Relaxed point defects in Sr4Ti3O10 (I4/mmm)

Each is one defect in a periodic cell, named by the atoms that it adds and removes. Nearby atoms may have rearranged, and its site needn't be the most stable one. Unless it was free, the lattice is the bulk crystal's, which may come from another functional.

One interstitial P atom (O50PSr20Ti15, charge +1), loosely relaxed in r2SCAN:
86
Lattice="7.8094 3.9047 0 3.9047 -7.8094 0 1.9523 1.9523 -14.0729" pbc="T T T"
O 5.843 0.011 -14.051
O 9.759 -3.908 -13.999
O 11.687 1.942 -13.962
O 3.924 1.96 -13.966
O 9.773 3.895 -14.019
Sr 7.825 -3.915 -12.174
O 5.898 -1.962 -12.152
Sr 7.79 -0.061 -12.221
Sr 11.748 -0.064 -12.232
Sr 3.966 0.052 -12.192
Sr 7.795 3.965 -12.199
O 5.815 -5.855 -12.128
O 9.737 -1.913 -12.131
O 9.489 1.931 -12.122
O 6.105 1.931 -12.032
O 3.875 -1.968 -10.404
Ti 9.849 1.945 -10.354
O 3.923 1.952 -10.269
Ti 5.851 -5.865 -10.205
O 5.839 -3.924 -10.239
O 9.815 -3.899 -10.174
O 7.776 -2.059 -10.236
Ti 5.839 -2.005 -10.246
Ti 9.723 -1.928 -10.225
O 11.681 -1.854 -10.221
O 5.876 -0.029 -10.153
O 9.66 0.031 -10.175
O 9.716 3.893 -10.203
Ti 5.854 1.954 -10.058
O 7.92 1.969 -9.499
Sr 7.769 -3.97 -8.391
Sr 3.898 -3.891 -8.401
Sr 3.898 0.032 -8.389
Sr 7.602 -0.532 -8.305
Sr 7.66 4.4 -8.316
O 5.873 -5.816 -8.22
O 5.688 -2.076 -8.239
O 9.652 -1.92 -8.192
O 5.608 1.958 -8.166
O 10.179 1.985 -8.207
P 8.554 1.917 -7.936
O 3.914 -3.934 -5.862
O 7.781 -3.862 -5.875
O 3.946 -0.025 -5.867
O 7.621 -0.281 -5.819
O 7.725 4.209 -5.826
Sr 5.863 -5.848 -5.701
Sr 5.789 -2.01 -5.681
Sr 9.718 -1.923 -5.678
Sr 5.882 1.944 -5.746
Sr 9.911 1.966 -5.561
O 7.818 1.957 -4.068
Ti 7.818 -3.893 -3.956
Ti 7.792 -0.013 -3.986
O 9.741 0.003 -3.958
Ti 7.809 3.917 -3.986
Ti 3.912 -3.947 -3.921
O 5.843 -3.922 -3.865
O 9.752 -3.915 -3.866
O 3.917 -1.943 -3.86
O 1.945 0.011 -3.932
Ti 3.933 0.035 -3.92
O 3.902 1.955 -3.934
O 3.891 -5.833 -3.757
O 7.798 -1.98 -3.766
O 5.847 0.027 -3.79
Sr 5.836 -1.963 -1.954
O 7.89 0.082 -1.956
Sr 5.862 1.969 -1.962
Sr 5.868 -5.879 -1.939
O 7.801 -3.994 -1.938
O 3.816 -3.853 -1.93
Sr 9.762 -1.965 -1.95
Sr 1.979 -1.933 -1.934
O 3.815 0.037 -1.927
O 7.851 3.823 -1.936
Ti 7.807 -3.91 -0.065
O 5.856 0.003 -0.14
Ti 7.814 0.007 -0.102
O 3.898 -5.865 -0.039
Ti 3.899 -3.919 -0.036
O 5.844 -3.903 -0.037
O 9.76 -3.911 -0.014
O 7.802 -1.952 -0.05
Ti 0.026 -0.021 -0.037
Ti 3.951 0.008 0.001

One interstitial P atom (O50PSr20Ti15, charge +3), loosely relaxed in r2SCAN:
86
Lattice="7.8094 3.9047 0 3.9047 -7.8094 0 1.9523 1.9523 -14.0729" pbc="T T T"
Ti 9.771 1.954 -14.063
O 5.851 -3.91 -14.048
O 7.787 -1.956 -14.029
O 11.722 -1.942 -14.042
O 5.854 0.021 -14.013
O 9.747 0.02 -13.976
O 7.818 1.952 -13.94
Sr 7.769 -3.923 -12.205
Sr 7.792 -0.103 -12.22
Sr 11.727 -0.089 -12.172
Sr 3.932 0.006 -12.204
Sr 7.849 3.928 -12.201
O 9.791 -2.092 -12.138
O 5.662 -1.989 -12.12
O 2.069 1.834 -12.078
O 5.729 2.027 -12.115
O 9.916 2.034 -12.098
O 7.782 -2.158 -10.355
O 7.817 1.853 -10.369
O 9.78 -0.074 -10.274
Ti 5.904 1.897 -10.328
Ti 9.725 1.888 -10.296
O 5.799 -3.987 -10.226
Ti 5.765 -2.082 -10.202
Ti 9.814 -2.081 -10.224
O 11.734 -2.052 -10.234
O 5.816 -0.056 -10.241
Ti 5.907 -5.926 -10.118
O 9.82 -4.026 -10.007
O 9.778 3.799 -9.954
O 3.821 -2.04 -9.923
O 3.971 1.908 -9.941
Sr 7.816 -0.428 -8.78
Sr 3.881 -4.021 -8.366
Sr 7.734 -3.881 -8.39
Sr 4.028 -0.037 -8.374
O 9.764 -1.98 -8.253
Sr 7.825 4.073 -8.33
O 5.784 -5.797 -8.173
O 5.914 -2.033 -8.236
O 6.472 1.568 -7.917
O 9.12 1.6 -7.92
P 7.8 1.504 -6.969
O 7.823 0.027 -6.316
O 7.785 -3.888 -5.868
O 3.898 -3.817 -5.851
O 3.868 0.089 -5.87
O 7.82 4.287 -5.812
Sr 5.853 -5.767 -5.68
Sr 5.854 -1.883 -5.731
Sr 9.761 -1.843 -5.726
Sr 2.184 -1.795 -5.506
Sr 5.609 2.137 -5.52
O 7.788 -1.822 -4.036
O 5.884 0.126 -4.018
O 7.799 2.035 -3.97
Ti 7.804 4.001 -3.972
Ti 3.921 -3.859 -3.92
O 5.858 -3.806 -3.875
Ti 7.776 -3.77 -3.917
O 9.744 -3.794 -3.873
Ti 3.925 0.09 -3.9
O 9.725 0.109 -3.923
O 3.909 -5.744 -3.77
O 3.963 -1.863 -3.841
O 1.972 0.07 -3.82
Ti 7.795 0.099 -3.786
O 3.871 2.039 -3.788
O 7.713 0.006 -1.97
Sr 5.842 -5.816 -1.936
O 3.897 -3.822 -1.919
O 7.802 -3.742 -1.939
Sr 5.818 -1.954 -1.911
Sr 1.975 -1.897 -1.914
Sr 9.801 -1.944 -1.921
O 4.034 0.002 -1.938
Sr 5.85 2.055 -1.915
O 7.782 3.922 -1.928
O 7.824 -5.839 -0.087
O 1.975 0.008 -0.074
Ti 3.923 0.02 -0.066
O 9.726 0.004 -0.101
Ti 3.879 -3.909 -0.022
Ti 7.812 -3.903 -0.02
Ti 0.022 -0.002 -0.041
O 7.8 1.937 -0.034

One interstitial P atom (O50PSr20Ti15, charge +5), loosely relaxed in r2SCAN:
86
Lattice="7.8094 3.9047 0 3.9047 -7.8094 0 1.9523 1.9523 -14.0729" pbc="T T T"
Ti 9.754 1.946 -14.07
O 5.858 -3.92 -13.97
O 11.734 -1.95 -14.033
O 9.75 0.019 -13.989
Ti 1.982 1.952 -13.975
O 7.81 1.963 -13.967
Sr 7.806 -3.862 -12.17
Sr 7.772 -0.066 -12.221
Sr 3.933 -0.013 -12.188
Sr 11.718 -0.027 -12.155
Sr 7.804 3.959 -12.21
O 9.749 -1.975 -12.147
O 5.725 -1.913 -12.106
O 2.092 1.856 -12.094
O 5.72 1.949 -12.124
O 9.883 2.032 -12.117
O 7.786 -2.007 -10.296
Ti 9.761 -1.952 -10.255
O 11.726 -1.907 -10.297
Ti 5.885 1.952 -10.34
O 7.804 1.957 -10.329
Ti 9.72 1.962 -10.325
O 5.856 -3.917 -10.22
Ti 5.791 -1.996 -10.159
O 9.73 0.023 -10.18
Ti 5.927 -5.829 -10.103
O 9.774 -3.926 -10.146
O 5.827 0.023 -10.118
O 9.787 3.879 -10.064
O 3.829 -1.984 -9.948
O 3.97 1.973 -9.916
Sr 7.809 -0.304 -8.619
Sr 7.787 4.204 -8.609
Sr 3.908 -3.971 -8.379
Sr 7.787 -3.826 -8.379
Sr 3.923 -0.015 -8.378
O 5.745 -5.817 -8.188
O 5.934 -1.979 -8.204
O 9.756 -1.946 -8.229
O 6.531 1.938 -7.883
O 9.11 1.941 -7.894
P 7.824 1.94 -7.041
O 7.827 0.653 -6.191
O 7.824 3.233 -6.2
O 7.785 -3.996 -5.88
O 3.914 -3.822 -5.872
O 3.89 -0.002 -5.851
Sr 5.928 -5.824 -5.689
Sr 5.789 -1.999 -5.698
Sr 9.763 -1.934 -5.694
Sr 5.573 1.971 -5.471
Sr 2.236 -1.963 -5.449
O 3.935 -5.931 -4.138
O 7.784 -1.881 -4.146
O 9.785 -3.873 -3.969
O 5.88 0.016 -3.978
Ti 3.938 -3.978 -3.916
O 5.861 -3.906 -3.867
Ti 7.778 -3.831 -3.938
O 1.944 -0.024 -3.895
Ti 3.912 0.007 -3.87
O 9.732 -0.031 -3.933
O 3.954 -1.966 -3.779
O 3.864 1.965 -3.781
Ti 7.795 0.034 -3.749
O 7.808 1.951 -3.744
Ti 7.809 3.876 -3.714
O 3.885 -4.05 -1.969
O 7.847 -3.766 -1.966
O 7.744 -0.137 -1.955
Sr 5.883 -5.837 -1.902
O 11.681 -3.773 -1.942
Sr 2.002 -1.972 -1.865
Sr 5.809 -1.995 -1.911
Sr 9.766 -1.957 -1.873
O 3.989 0.003 -1.935
Sr 5.817 1.996 -1.861
O 1.961 -0.009 -0.081
Ti 3.904 0.002 -0.064
O 9.738 -0.001 -0.071
O 7.802 1.944 -0.091
O 7.81 -5.844 -0.033
Ti 3.886 -3.935 0.001
O 5.841 -3.91 -0.002
Ti 7.81 -3.884 -0.023
O 3.91 -1.963 -0.028

One interstitial P atom (O50PSr20Ti15, charge +2, atomic moments summing to 0.6 μB), loosely relaxed in r2SCAN:
86
Lattice="7.8094 3.9047 0 3.9047 -7.8094 0 1.9523 1.9523 -14.0729" pbc="T T T"
O 5.864 -3.908 -13.971
O 3.903 -1.942 -14.044
O 7.81 -1.937 -14.047
O 9.75 0.04 -13.968
O 3.9 1.973 -14.001
Sr 7.866 -3.847 -12.236
Sr 3.936 -0.011 -12.234
Sr 7.807 0.032 -12.2
Sr 11.663 0.077 -12.223
Sr 7.744 3.876 -12.218
O 9.839 -1.966 -12.119
O 5.846 -1.898 -12.135
O 1.876 1.732 -12.128
O 5.885 1.93 -12.123
O 9.764 2.193 -12.038
Ti 5.835 -5.75 -10.384
O 5.856 -3.918 -10.326
Ti 5.89 -1.935 -10.265
O 7.826 -1.947 -10.257
O 9.768 0.033 -10.274
O 9.65 -3.915 -10.227
Ti 9.757 -1.959 -10.207
O 3.928 -1.875 -10.153
O 5.976 -0.001 -10.205
O 3.858 1.877 -10.233
Ti 5.804 1.929 -10.241
O 11.73 -1.997 -10.1
Ti 9.742 1.903 -10.087
O 7.817 2.062 -10.132
O 1.964 0.153 -9.523
Sr 3.887 -3.878 -8.388
Sr 7.772 -3.848 -8.402
Sr 7.888 -0.03 -8.385
Sr 4.451 -0.193 -8.284
Sr 7.223 3.769 -8.304
O 5.971 -2.07 -8.216
O 9.698 -1.927 -8.211
O 9.785 1.732 -8.169
O 5.77 1.881 -8.193
O 5.89 -5.556 -8.093
P 1.953 0.665 -7.994
O 3.934 -3.86 -5.881
O 7.84 -3.896 -5.859
O 7.765 0.028 -5.871
O 7.567 3.852 -5.862
O 4.121 -0.064 -5.834
Sr 5.904 -1.979 -5.662
Sr 9.738 -1.9 -5.698
Sr 5.819 1.943 -5.652
Sr 9.753 1.984 -5.742
Sr 5.88 -5.692 -5.518
O 3.895 -5.839 -3.952
Ti 3.881 -3.861 -3.956
O 1.951 0.029 -4.048
Ti 3.911 0.005 -3.961
Ti 7.796 3.932 -4.002
O 5.858 -3.863 -3.859
Ti 7.846 -3.854 -3.921
O 7.832 -1.931 -3.908
Ti 7.795 0.04 -3.947
O 9.766 0.034 -3.917
O 3.903 1.967 -3.873
O 9.752 -3.887 -3.786
O 3.894 -1.94 -3.842
O 5.875 0.015 -3.793
O 7.814 1.972 -3.847
Sr 1.942 -1.944 -1.973
Sr 9.756 -1.909 -1.958
Sr 5.84 1.964 -1.95
O 7.906 3.997 -1.969
Sr 5.874 -5.809 -1.945
O 3.888 -3.965 -1.939
O 7.769 -3.842 -1.924
Sr 5.866 -1.93 -1.94
O 3.825 0.024 -1.946
O 7.855 -0.047 -1.927
Ti 3.909 -3.894 -0.053
O 9.772 -3.864 -0.068
Ti 11.715 -3.881 -0.125
Ti 3.886 0.01 -0.07
O 7.808 1.977 -0.119
O 7.813 -5.837 -0.003
Ti 7.821 -3.863 -0.032
O 3.9 -1.944 -0.038
O 5.851 0.021 -0.016
Ti 7.803 0.054 -0.036

One interstitial P atom (O50PSr20Ti15, charge +4, atomic moments summing to 0.7 μB), loosely relaxed in r2SCAN:
86
Lattice="7.8094 3.9047 0 3.9047 -7.8094 0 1.9523 1.9523 -14.0729" pbc="T T T"
O 11.723 -1.946 -14.052
O 5.852 0.009 -14.062
O 5.849 -3.916 -14.025
O 7.786 -1.956 -14.038
O 9.746 0.022 -13.985
O 7.815 1.959 -13.956
Sr 7.776 -3.9 -12.2
Sr 7.784 -0.094 -12.231
Sr 11.731 -0.077 -12.176
Sr 3.927 0.004 -12.212
Sr 7.839 3.947 -12.214
O 9.779 -2.039 -12.142
O 5.678 -1.949 -12.113
O 2.07 1.851 -12.094
O 5.739 1.999 -12.133
O 9.895 2.033 -12.113
Ti 5.89 1.923 -10.361
O 7.778 -2.092 -10.341
O 11.728 -2.002 -10.25
O 7.811 1.89 -10.296
Ti 9.732 1.92 -10.334
O 5.812 -3.954 -10.227
Ti 5.767 -2.052 -10.191
Ti 9.798 -2.04 -10.237
O 5.816 -0.009 -10.177
O 9.761 -0.026 -10.225
Ti 5.911 -5.893 -10.13
O 9.8 -3.986 -10.052
O 9.773 3.832 -10.004
O 3.815 -2.012 -9.918
O 3.973 1.943 -9.948
Sr 7.808 -0.384 -8.753
Sr 3.91 -4.012 -8.376
Sr 7.735 -3.859 -8.387
Sr 3.964 -0.016 -8.385
Sr 7.815 4.115 -8.409
O 5.786 -5.81 -8.188
O 5.922 -1.995 -8.226
O 9.746 -1.956 -8.25
O 6.53 1.743 -7.803
O 9.089 1.768 -7.811
P 7.814 1.597 -6.948
O 7.838 0.201 -6.257
O 7.784 -3.933 -5.873
O 3.894 -3.807 -5.866
O 3.885 0.062 -5.865
O 7.818 3.985 -5.891
Sr 5.849 -5.821 -5.691
Sr 5.833 -1.939 -5.724
Sr 9.792 -1.921 -5.713
Sr 5.601 2.111 -5.466
Sr 2.205 -1.828 -5.448
O 7.789 -1.847 -4.083
O 5.886 0.083 -4.011
O 3.918 -5.821 -3.926
Ti 3.924 -3.901 -3.926
O 5.854 -3.848 -3.879
Ti 7.765 -3.792 -3.918
O 9.747 -3.825 -3.873
Ti 3.931 0.065 -3.888
O 9.733 0.051 -3.924
O 7.811 1.981 -3.924
Ti 7.809 3.936 -3.917
O 3.968 -1.905 -3.819
O 1.973 0.035 -3.824
Ti 7.8 0.061 -3.775
O 3.864 2.01 -3.788
O 7.724 -0.043 -1.965
O 7.786 3.936 -1.955
Sr 5.846 -5.83 -1.935
O 3.896 -3.926 -1.943
O 7.801 -3.745 -1.949
Sr 5.813 -1.975 -1.91
Sr 9.803 -1.962 -1.921
Sr 1.983 -1.921 -1.899
O 4.033 0.005 -1.945
Sr 5.848 2.038 -1.898
O 7.816 -5.84 -0.071
O 1.972 0.004 -0.08
Ti 3.925 0.014 -0.085
O 9.729 0.002 -0.09
O 7.804 1.941 -0.053
Ti 3.882 -3.92 -0.023
Ti 7.812 -3.901 -0.025
Ti 0.029 -0.005 -0.019
Ti 7.816 -0.011 -0.011

One interstitial Co atom (CoO50Sr20Ti15, charge +3, atomic moments summing to 3.8 μB), loosely relaxed in r2SCAN:
86
Lattice="7.8094 3.9047 0 3.9047 -7.8094 0 1.9523 1.9523 -14.0729" pbc="T T T"
O 7.797 -1.957 -14.068
O 5.856 -3.919 -14.007
O 11.728 -1.952 -14.046
O 9.754 0.015 -14.01
Ti 1.967 1.954 -14.01
O 7.81 1.959 -13.994
Sr 7.811 -3.885 -12.16
Sr 3.918 -0.01 -12.158
Sr 7.784 -0.037 -12.194
Sr 11.71 -0.01 -12.151
Sr 7.81 3.932 -12.188
O 5.964 -5.931 -12.119
O 9.756 -1.969 -12.145
O 5.756 -1.922 -12.119
O 5.772 1.94 -12.093
O 9.834 2.015 -12.098
O 7.793 -2 -10.267
O 11.725 -1.911 -10.271
O 7.807 1.956 -10.274
O 5.858 -3.914 -10.222
O 9.772 -3.916 -10.165
Ti 5.81 -1.988 -10.156
Ti 9.761 -1.951 -10.233
O 9.738 0.011 -10.192
Ti 5.889 1.945 -10.236
Ti 9.72 1.962 -10.228
Ti 5.901 -5.832 -10.112
O 5.831 0.003 -10.133
O 9.784 3.9 -10.097
O 3.855 -1.971 -10.013
O 3.948 1.962 -9.987
Sr 7.808 -0.257 -8.558
Sr 7.789 4.16 -8.548
Sr 3.876 -3.924 -8.368
Sr 7.823 -3.876 -8.371
Sr 3.919 -0.013 -8.352
O 5.77 -5.803 -8.196
O 5.923 -2 -8.208
O 9.757 -1.946 -8.234
O 6.202 1.944 -8.009
O 9.442 1.936 -8.019
Co 7.825 1.943 -7.046
O 7.825 0.329 -6.054
O 7.823 3.559 -6.066
O 7.763 -3.98 -5.876
O 3.935 -3.832 -5.869
O 3.893 0.001 -5.842
Sr 5.881 -5.869 -5.702
Sr 5.821 -1.951 -5.708
Sr 9.765 -1.938 -5.717
Sr 2.199 -1.954 -5.505
Sr 5.61 1.96 -5.524
O 3.923 -5.903 -4.077
O 7.792 -1.909 -4.08
Ti 3.929 -3.95 -3.921
O 5.858 -3.905 -3.868
Ti 7.782 -3.858 -3.94
O 9.765 -3.879 -3.95
O 1.952 -0.015 -3.88
Ti 3.907 0.004 -3.875
O 5.867 0.012 -3.935
O 9.75 -0.027 -3.919
O 3.947 -1.961 -3.8
Ti 7.804 0.035 -3.848
O 7.807 1.949 -3.795
O 3.865 1.961 -3.804
Ti 7.803 3.874 -3.819
O 3.89 -4.016 -1.959
O 7.837 -3.798 -1.954
O 7.768 -0.086 -1.972
O 7.781 3.988 -1.979
Sr 5.863 -5.849 -1.913
Sr 1.976 -1.97 -1.888
Sr 5.834 -1.971 -1.92
Sr 9.766 -1.954 -1.908
O 3.965 0.003 -1.924
Sr 5.836 1.977 -1.884
O 1.961 -0.008 -0.064
O 7.805 1.946 -0.078
O 7.809 -5.849 -0.018
Ti 3.892 -3.924 -0.001
Ti 7.808 -3.893 -0.024
O 3.908 -1.96 -0.023
Ti 3.901 0 -0.032
Ti 7.807 -0.005 -0.001
O 9.741 0 -0.05

One interstitial Co atom (CoO50Sr20Ti15, charge +1), loosely relaxed in r2SCAN:
86
Lattice="7.8094 3.9047 0 3.9047 -7.8094 0 1.9523 1.9523 -14.0729" pbc="T T T"
O 5.858 -0.025 -14.04
O 7.81 1.948 -14.03
O 3.925 1.956 -14.017
O 9.759 3.922 -14.034
O 5.852 -5.765 -12.107
Sr 7.799 -3.951 -12.147
O 5.815 -2.052 -12.108
O 9.748 -1.936 -12.101
Sr 7.747 -0.488 -12.131
Sr 3.892 -0.003 -12.143
Sr 11.685 0.048 -12.144
O 9.8 1.937 -12.103
O 5.95 1.962 -12.103
Co 7.879 1.95 -12.113
Sr 7.789 4.396 -12.131
O 5.851 -0.02 -10.168
O 3.922 1.957 -10.191
O 7.811 1.951 -10.195
O 9.759 3.924 -10.177
Ti 5.859 -5.838 -10.092
O 5.858 -3.906 -10.081
O 9.779 -3.899 -10.128
O 3.888 -1.968 -10.129
Ti 5.811 -1.972 -10.082
O 7.795 -1.992 -10.116
Ti 9.738 -1.948 -10.07
O 11.715 -1.917 -10.105
O 9.735 -0.003 -10.114
Ti 5.83 1.954 -10.104
Ti 9.753 1.953 -10.097
Sr 3.889 0.001 -8.354
Sr 7.783 -0.006 -8.355
Sr 7.81 3.906 -8.357
Sr 3.882 -3.905 -8.344
Sr 7.81 -3.908 -8.349
O 5.903 -5.877 -8.162
O 5.835 -1.939 -8.152
O 5.887 1.929 -8.183
O 9.73 1.985 -8.169
O 9.751 -1.952 -8.148
O 3.889 -3.913 -5.884
O 7.811 -3.909 -5.886
O 3.907 0.006 -5.887
O 7.798 -0.002 -5.883
O 7.804 3.916 -5.885
Sr 5.852 -5.864 -5.696
Sr 5.851 -1.945 -5.688
Sr 9.751 -1.947 -5.689
Sr 5.86 1.953 -5.7
Sr 9.742 1.955 -5.697
Ti 3.893 -3.9 -3.953
Ti 7.8 -3.904 -3.967
Ti 3.898 0.003 -3.963
Ti 7.804 3.906 -3.954
O 3.897 -5.857 -3.895
O 5.85 -3.906 -3.911
O 9.758 -3.905 -3.891
O 7.802 -1.953 -3.899
O 3.895 -1.949 -3.918
O 1.951 0.001 -3.906
O 5.846 0.002 -3.907
Ti 7.796 0.001 -3.944
O 9.75 0.003 -3.9
O 3.9 1.952 -3.9
O 7.801 1.952 -3.918
Sr 5.842 -5.847 -1.955
O 3.89 -3.883 -1.962
O 7.797 -3.908 -1.963
Sr 1.934 -1.954 -1.95
Sr 9.74 -1.95 -1.953
O 7.846 3.877 -1.952
Sr 5.833 -1.96 -1.939
O 3.915 -0.019 -1.931
O 7.78 0.024 -1.944
Sr 5.853 1.966 -1.94
O 3.91 -5.86 -0.065
Ti 7.782 -3.897 -0.068
Ti 3.906 -7.783 -0.035
O 5.849 -3.965 -0.027
Ti 3.852 -3.92 -0.042
O 9.764 -3.852 -0.038
O 7.775 -1.958 -0.018
Ti 3.881 0.006 -0.027
Ti 7.788 0.006 -0.014
O 9.747 -0.02 -0.015
O 3.935 1.956 -0.005

One interstitial Co atom (CoO50Sr20Ti15, charge +2, atomic moments summing to 1 μB), loosely relaxed in r2SCAN:
86
Lattice="7.8094 3.9047 0 3.9047 -7.8094 0 1.9523 1.9523 -14.0729" pbc="T T T"
O 5.855 -0.022 -14.046
O 7.812 1.946 -13.984
O 11.685 1.935 -14.043
O 3.937 1.96 -14.04
O 9.768 3.916 -14.043
Sr 7.819 -3.97 -12.165
Sr 7.785 -0.537 -12.166
Sr 3.903 0 -12.161
Sr 11.698 0.065 -12.165
Sr 7.825 4.437 -12.166
O 5.866 -5.762 -12.127
O 5.848 -2.054 -12.127
O 9.762 -1.952 -12.121
Co 7.814 1.95 -12.081
O 9.649 1.919 -12.105
O 5.98 1.972 -12.106
O 3.885 -1.968 -10.193
O 5.853 -0.014 -10.19
O 7.811 1.949 -10.171
O 3.927 1.963 -10.197
O 9.769 3.912 -10.194
Ti 5.873 -5.839 -10.116
O 5.858 -3.908 -10.102
O 9.782 -3.907 -10.134
Ti 5.837 -1.973 -10.115
O 7.804 -1.991 -10.138
Ti 9.76 -1.952 -10.069
O 11.721 -1.919 -10.14
O 9.744 -0.003 -10.127
Ti 5.825 1.955 -10.068
Ti 9.792 1.951 -10.064
Sr 3.903 -3.925 -8.359
Sr 7.806 -3.892 -8.36
Sr 3.903 0.002 -8.37
Sr 7.792 -0.031 -8.377
Sr 7.828 3.935 -8.374
O 5.901 -5.874 -8.186
O 9.761 -1.961 -8.161
O 5.813 -1.942 -8.185
O 5.875 1.922 -8.18
O 9.749 1.982 -8.177
O 3.898 -3.918 -5.899
O 7.806 -3.905 -5.898
O 3.902 0.002 -5.908
O 7.813 -0.011 -5.908
O 7.822 3.912 -5.902
Sr 5.854 -5.862 -5.716
Sr 5.851 -1.956 -5.718
Sr 9.769 -1.955 -5.713
Sr 9.759 1.95 -5.71
Sr 5.86 1.962 -5.712
Ti 3.896 -3.904 -3.982
Ti 7.807 -3.905 -3.986
Ti 3.912 0 -4.007
Ti 7.801 -0.003 -4.007
Ti 7.817 3.904 -3.984
O 3.906 -5.86 -3.904
O 5.851 -3.906 -3.914
O 9.768 -3.906 -3.912
O 3.904 -1.953 -3.937
O 7.808 -1.953 -3.914
O 1.967 -0.003 -3.914
O 5.858 -0.001 -3.943
O 9.748 -0.004 -3.913
O 3.908 1.947 -3.92
O 7.811 1.947 -3.942
Sr 5.851 -5.844 -1.99
O 3.863 -3.878 -1.97
O 7.809 -3.912 -1.983
Sr 1.951 -1.953 -1.997
Sr 5.848 -1.971 -1.978
Sr 9.764 -1.965 -1.986
Sr 5.864 1.973 -1.98
O 7.856 3.868 -1.971
O 3.955 -0.027 -1.949
O 7.761 0.025 -1.949
Ti 3.924 -7.785 -0.072
O 3.909 -5.861 -0.086
O 5.85 -3.967 -0.06
Ti 3.877 -3.925 -0.071
Ti 7.805 -3.902 -0.097
O 9.772 -3.851 -0.061
Ti 3.884 0.002 -0.092
Ti 7.827 0.004 -0.093
O 7.779 -1.961 -0.036
O 3.943 1.952 -0.03

One interstitial Co atom (CoO50Sr20Ti15, charge +4, atomic moments summing to 2.9 μB), loosely relaxed in r2SCAN:
86
Lattice="7.8094 3.9047 0 3.9047 -7.8094 0 1.9523 1.9523 -14.0729" pbc="T T T"
O 5.895 0.001 -14.025
O 3.936 1.942 -14.018
O 11.685 1.956 -14.019
O 9.726 3.895 -14.024
O 7.811 1.947 -13.85
Sr 7.79 -3.958 -12.169
Sr 7.793 -0.581 -12.168
Sr 3.903 -0.001 -12.164
Sr 11.73 0.051 -12.169
Sr 7.822 4.479 -12.168
O 5.874 -5.769 -12.12
O 5.842 -2.047 -12.12
O 9.763 -1.952 -12.114
Co 7.811 1.948 -12.087
O 9.567 1.923 -12.096
O 6.055 1.97 -12.096
O 7.811 1.948 -10.299
O 3.877 -1.96 -10.205
O 5.863 0.005 -10.195
O 3.934 1.954 -10.204
O 9.758 3.893 -10.196
Ti 5.856 -5.837 -10.118
O 5.858 -3.908 -10.111
O 9.791 -3.925 -10.139
Ti 5.855 -1.975 -10.117
O 7.804 -1.996 -10.134
Ti 9.761 -1.954 -10.076
O 11.72 -1.915 -10.135
O 9.736 0.014 -10.132
Ti 5.775 1.954 -10.007
Ti 9.845 1.95 -10.005
Sr 3.905 0.001 -8.352
Sr 7.793 -0.05 -8.361
Sr 7.828 3.954 -8.354
Sr 3.933 -3.943 -8.342
Sr 7.778 -3.873 -8.342
O 5.908 -5.88 -8.198
O 9.762 -1.962 -8.175
O 5.805 -1.936 -8.199
O 5.921 1.927 -8.173
O 9.702 1.98 -8.172
O 3.892 -3.92 -5.896
O 7.81 -3.905 -5.896
O 3.899 0.004 -5.914
O 7.816 -0.019 -5.915
O 7.824 3.922 -5.898
Sr 5.856 -5.854 -5.718
Sr 5.848 -1.967 -5.723
Sr 9.771 -1.957 -5.707
Sr 9.752 1.949 -5.7
Sr 5.868 1.969 -5.7
Ti 3.893 -3.905 -3.997
Ti 7.807 -3.904 -3.999
Ti 3.914 0.003 -4.034
O 5.857 -0.002 -3.951
Ti 7.799 -0.009 -4.036
Ti 7.822 3.906 -3.997
O 3.907 -5.859 -3.89
O 5.849 -3.905 -3.905
O 9.77 -3.906 -3.904
O 3.901 -1.951 -3.935
O 7.806 -1.953 -3.909
O 1.97 -0.001 -3.906
O 9.745 -0.003 -3.904
O 3.908 1.948 -3.916
O 7.813 1.946 -3.939
Sr 5.842 -5.832 -2.022
O 3.858 -3.869 -1.955
O 7.809 -3.91 -1.968
Sr 1.952 -1.953 -2.042
Sr 5.85 -1.995 -2.023
Sr 9.776 -1.978 -2.022
Sr 5.861 1.995 -2.022
O 7.859 3.862 -1.956
O 3.982 -0.028 -1.949
O 7.734 0.026 -1.95
O 3.906 -5.861 -0.076
O 5.855 -3.988 -0.053
Ti 3.905 -3.93 -0.083
Ti 7.807 -3.904 -0.106
Ti 11.71 -3.878 -0.083
O 9.765 -3.829 -0.054
Ti 3.823 -0.004 -0.148
Ti 7.891 0.006 -0.149
O 7.749 -1.936 -0.01
O 3.97 1.928 -0.004
